Relaxed structures from a DFT study of interstitial B at the Σ5 (310)[001] symmetric tilt grain boundary in fluorite NiSi2

They can include metastable forms and reference structures, such as a clean host or a free molecule. Learned potentials proposed many of the starting structures, and made any amorphous part.

A slab (1 B, 56 Ni and 112 Si atoms), relaxed in r2SCAN with the first 26 atoms held:
169
Lattice="5.3861 8.5162 0 -5.3861 8.5162 0 0 0 37.64" pbc="T T F"
Ni -0.23 6.217 18.13
Ni -0.23 14.733 18.13
Si -4.056 10.479 18.212
Si 1.33 10.479 18.212
Si -1.439 10.577 18.234
Si 3.947 10.577 18.234
Si -1.525 4.531 19.101
Si -1.525 13.046 19.101
Si 1.354 4.805 19.171
Ni -2.628 8.946 19.198
Ni 2.758 8.946 19.198
Si 1.354 13.321 19.171
Ni -4.043 7.02 19.839
Si -1.496 6.996 19.829
Ni 1.343 7.019 19.839
Si 3.89 6.996 19.829
Si 0.082 2.97 19.974
Si 0.082 11.487 19.974
Ni -2.606 5.163 21.07
Ni 2.78 5.162 21.07
Si -3.947 8.991 21.174
Si 1.439 8.991 21.174
Si -1.452 9.127 21.224
Si 3.934 9.127 21.224
Ni 0.034 2.175 22.011
Ni 0.034 10.691 22.011
Si 2.524 12.707 6.522
Si 3.025 4.821 6.941
Si -1.638 11.054 7.185
Si 1.363 2.348 7.323
Si 0.896 11.296 7.388
Si -0.984 3.123 7.591
Si 0.799 4.833 7.991
Si 0.949 13.742 8.111
Ni -0.208 9.512 8.166
Ni -0.128 0.949 8.271
B -1.285 13.997 8.476
Si 3.768 7.732 8.779
Si -4.044 7.772 8.775
Si -1.608 7.845 8.907
Si 1.308 7.886 8.864
Ni -2.775 12.14 9.01
Ni 2.489 12.123 9.009
Ni -0.095 6.205 9.716
Si -4.152 10.424 9.83
Si -1.494 10.39 9.796
Si 1.203 10.37 9.751
Si 3.87 10.427 9.781
Ni -0.115 14.71 9.912
Si -1.48 4.531 10.544
Si 1.196 4.499 10.587
Si -1.452 13.01 10.63
Ni -2.848 8.76 10.735
Ni 2.559 8.756 10.712
Si 1.236 13.004 10.667
Si -1.453 7.045 11.398
Si 1.189 7.05 11.41
Ni -0.134 2.8 11.487
Si -4.18 7.079 11.509
Si 3.907 7.092 11.497
Ni -0.118 11.276 11.487
Ni -2.805 5.389 12.344
Ni 2.553 5.372 12.31
Si -1.479 9.616 12.345
Si 3.909 9.628 12.331
Si -4.19 9.617 12.366
Si 1.218 9.605 12.353
Si -1.476 3.678 13.133
Si 1.22 3.669 13.143
Si -1.484 12.176 13.132
Si 1.234 12.183 13.143
Ni -0.144 7.905 13.155
Ni -0.158 16.45 13.218
Si -1.495 6.246 14.028
Si 1.214 6.239 14.005
Si 3.873 6.25 14.019
Ni -2.818 10.499 14.035
Ni 2.578 10.503 14.03
Si 1.221 14.772 14.019
Ni -0.128 4.529 14.807
Ni -0.136 13.055 14.786
Si -4.182 8.806 14.883
Si -1.467 8.795 14.869
Si 1.205 8.801 14.851
Si 3.908 8.808 14.901
Si -1.457 2.854 15.696
Si 1.215 2.859 15.701
Ni -2.859 7.139 15.73
Ni 2.517 7.133 15.722
Si -1.459 11.375 15.696
Si 1.214 11.38 15.693
Si -1.498 5.407 16.484
Si 1.182 5.405 16.522
Ni -0.095 9.669 16.536
Si -1.498 13.922 16.48
Si 1.18 13.922 16.517
Ni -0.097 1.156 16.558
Ni -2.828 12.255 17.334
Ni 2.554 12.256 17.329
Si -1.471 7.997 17.392
Si 3.911 7.994 17.39
Si -4.135 7.939 17.601
Si 1.247 7.939 17.599
Si -4.004 6.656 22.082
Si 1.383 6.656 22.082
Si -1.302 6.675 22.176
Si 4.083 6.674 22.176
Si -1.336 3.991 22.71
Si 1.429 3.996 22.71
Si -1.336 12.507 22.709
Si 1.429 12.512 22.709
Ni -2.646 8.306 23.073
Ni 2.74 8.306 23.073
Ni 0.049 5.702 23.704
Si -4.003 10.02 23.746
Si 1.382 10.02 23.745
Ni 0.05 14.218 23.704
Si -1.296 10.024 23.768
Si 4.09 10.024 23.768
Si -4.014 7.399 24.64
Si 1.372 7.398 24.64
Ni -2.652 11.718 24.56
Ni 2.734 11.718 24.56
Si -1.279 7.412 24.668
Si 4.107 7.412 24.668
Ni 0.054 0.621 25.442
Si 1.382 4.848 25.397
Si -1.29 4.85 25.392
Ni 0.054 9.137 25.442
Si -1.29 13.367 25.392
Si 1.382 13.364 25.397
Si -1.314 2.312 26.279
Si 1.407 2.313 26.279
Ni -2.65 6.514 26.29
Ni 2.736 6.514 26.289
Si -1.314 10.828 26.279
Si 1.407 10.829 26.279
Ni 0.044 3.987 27.086
Si -3.963 8.263 27.103
Si -1.329 8.263 27.103
Si 1.423 8.263 27.102
Si 4.057 8.263 27.103
Ni 0.044 12.503 27.086
Ni -2.643 9.939 27.924
Ni 2.742 9.939 27.923
Si -1.294 5.667 27.982
Si 1.383 5.667 27.982
Si -1.294 14.183 27.982
Si 1.382 14.183 27.982
Ni 0.044 7.407 28.637
Ni 0.044 15.924 28.638
Si -1.334 3.153 28.884
Si 1.425 3.15 28.878
Si -1.334 11.669 28.884
Si 1.425 11.667 28.878
Ni -2.65 4.888 29.619
Ni 2.736 4.887 29.618
Si -3.997 9.03 29.714
Si -1.297 9.032 29.72
Si 1.389 9.031 29.713
Si 4.09 9.032 29.72
Ni 0.048 2.179 30.315
Ni 0.048 10.695 30.315
Si -1.156 6.485 30.467
Si 1.247 6.483 30.468
Si -1.158 15.001 30.467
Si 1.245 14.999 30.468
Ni -2.649 7.993 31.139
Ni 2.737 7.995 31.139

A slab (56 Ni and 112 Si atoms), relaxed in r2SCAN with the first 26 atoms held:
168
Lattice="5.3861 8.5162 0 -5.3861 8.5162 0 0 0 37.64" pbc="T T F"
Ni -0.23 6.217 18.13
Ni -0.23 14.733 18.13
Si -4.056 10.479 18.212
Si 1.33 10.479 18.212
Si -1.439 10.577 18.234
Si 3.947 10.577 18.234
Si -1.525 4.531 19.101
Si -1.525 13.046 19.101
Si 1.354 4.805 19.171
Ni -2.628 8.946 19.198
Ni 2.758 8.946 19.198
Si 1.354 13.321 19.171
Ni -4.043 7.02 19.839
Si -1.496 6.996 19.829
Ni 1.343 7.019 19.839
Si 3.89 6.996 19.829
Si 0.082 2.97 19.974
Si 0.082 11.487 19.974
Ni -2.606 5.163 21.07
Ni 2.78 5.162 21.07
Si -3.947 8.991 21.174
Si 1.439 8.991 21.174
Si -1.452 9.127 21.224
Si 3.934 9.127 21.224
Ni 0.034 2.175 22.011
Ni 0.034 10.691 22.011
Si 2.544 12.661 6.524
Si 1.383 2.585 7.272
Si -1.54 11.105 7.319
Si 0.868 11.358 7.473
Si -0.983 3.221 7.723
Si -1.221 13.54 7.816
Si 0.808 4.847 8.04
Si 1.239 13.864 8.135
Ni -0.063 1.053 8.199
Ni -0.16 9.487 8.227
Si -4.037 7.831 8.778
Si 3.815 7.885 8.842
Si -1.589 7.836 8.915
Si 1.373 7.892 8.895
Ni -2.79 12.081 9.061
Ni 2.507 12.119 9.06
Ni -0.074 6.225 9.739
Si -1.498 10.345 9.825
Si -4.148 10.411 9.829
Si 1.219 10.37 9.8
Si 3.901 10.39 9.786
Ni -0.16 14.697 9.791
Si -1.455 4.534 10.562
Si 1.202 4.487 10.596
Si -1.461 13.004 10.613
Ni -2.866 8.71 10.732
Si 1.196 13.015 10.661
Ni 2.579 8.794 10.77
Si -1.448 7.028 11.407
Si 1.206 7.069 11.418
Si 3.913 7.069 11.433
Ni -0.125 2.788 11.499
Si -4.216 7.031 11.461
Ni -0.142 11.274 11.496
Ni -2.822 5.379 12.341
Ni 2.557 5.382 12.31
Si -1.496 9.599 12.347
Si -4.186 9.602 12.364
Si 1.214 9.616 12.379
Si 3.919 9.637 12.368
Si -1.482 3.668 13.135
Si 1.23 3.669 13.144
Si -1.494 12.178 13.136
Si 1.225 12.173 13.148
Ni -0.147 7.903 13.16
Ni -0.158 16.421 13.187
Si -1.502 6.241 14.023
Si 1.214 6.241 14.006
Si 3.875 6.24 14.017
Ni -2.821 10.492 14.041
Si 1.218 14.76 14.018
Ni 2.573 10.504 14.057
Ni -0.129 4.528 14.803
Ni -0.138 13.044 14.796
Si -4.186 8.792 14.87
Si -1.468 8.792 14.876
Si 1.202 8.793 14.86
Si 3.91 8.793 14.889
Si -1.457 2.856 15.705
Si 1.212 2.855 15.702
Ni -2.86 7.133 15.73
Ni 2.519 7.128 15.725
Si -1.462 11.365 15.699
Si 1.212 11.379 15.709
Ni -0.098 1.146 16.549
Si -1.497 5.405 16.483
Si 1.18 5.403 16.521
Ni -0.096 9.663 16.543
Si -1.499 13.92 16.483
Si 1.178 13.918 16.518
Ni -2.83 12.254 17.334
Ni 2.555 12.259 17.338
Si -1.475 7.993 17.392
Si 3.908 7.99 17.391
Si -4.134 7.938 17.602
Si 1.249 7.937 17.602
Si -4.003 6.657 22.082
Si 1.383 6.657 22.083
Si -1.303 6.675 22.176
Si 4.083 6.675 22.176
Si -1.335 3.992 22.71
Si 1.429 3.997 22.71
Si -1.335 12.508 22.71
Si 1.429 12.514 22.709
Ni -2.646 8.308 23.073
Ni 2.74 8.307 23.073
Ni 0.049 5.704 23.704
Si -4.003 10.022 23.745
Si 1.383 10.021 23.745
Ni 0.05 14.22 23.704
Si -1.296 10.026 23.768
Si 4.09 10.025 23.768
Si -4.014 7.401 24.64
Si 1.372 7.4 24.64
Ni -2.651 11.721 24.56
Ni 2.735 11.72 24.56
Si -1.279 7.414 24.668
Si 4.108 7.414 24.668
Ni 0.054 0.624 25.442
Si -1.29 4.853 25.392
Si 1.382 4.851 25.398
Ni 0.054 9.14 25.442
Si -1.29 13.369 25.392
Si 1.382 13.367 25.397
Si -1.313 2.315 26.279
Si 1.408 2.315 26.279
Ni -2.649 6.517 26.289
Ni 2.737 6.517 26.289
Si -1.313 10.831 26.279
Si 1.407 10.832 26.279
Ni 0.044 3.99 27.086
Si -3.963 8.266 27.102
Si -1.329 8.266 27.103
Si 1.423 8.266 27.102
Si 4.057 8.266 27.103
Ni 0.044 12.506 27.086
Ni -2.643 9.941 27.924
Ni 2.743 9.942 27.923
Si -1.293 5.67 27.982
Si 1.383 5.669 27.982
Si -1.293 14.186 27.982
Si 1.383 14.186 27.982
Ni 0.044 7.41 28.637
Ni 0.044 15.927 28.637
Si -1.334 3.156 28.884
Si 1.426 3.153 28.878
Si -1.333 11.672 28.884
Si 1.426 11.669 28.878
Ni -2.649 4.89 29.618
Ni 2.737 4.89 29.618
Si -3.997 9.033 29.714
Si -1.296 9.035 29.72
Si 1.389 9.033 29.713
Si 4.09 9.035 29.72
Ni 0.049 2.182 30.315
Ni 0.049 10.698 30.316
Si -1.157 6.488 30.467
Si 1.247 6.486 30.468
Si -1.157 15.004 30.467
Si 1.246 15.002 30.468
Ni -2.649 7.997 31.139
Ni 2.737 7.997 31.139
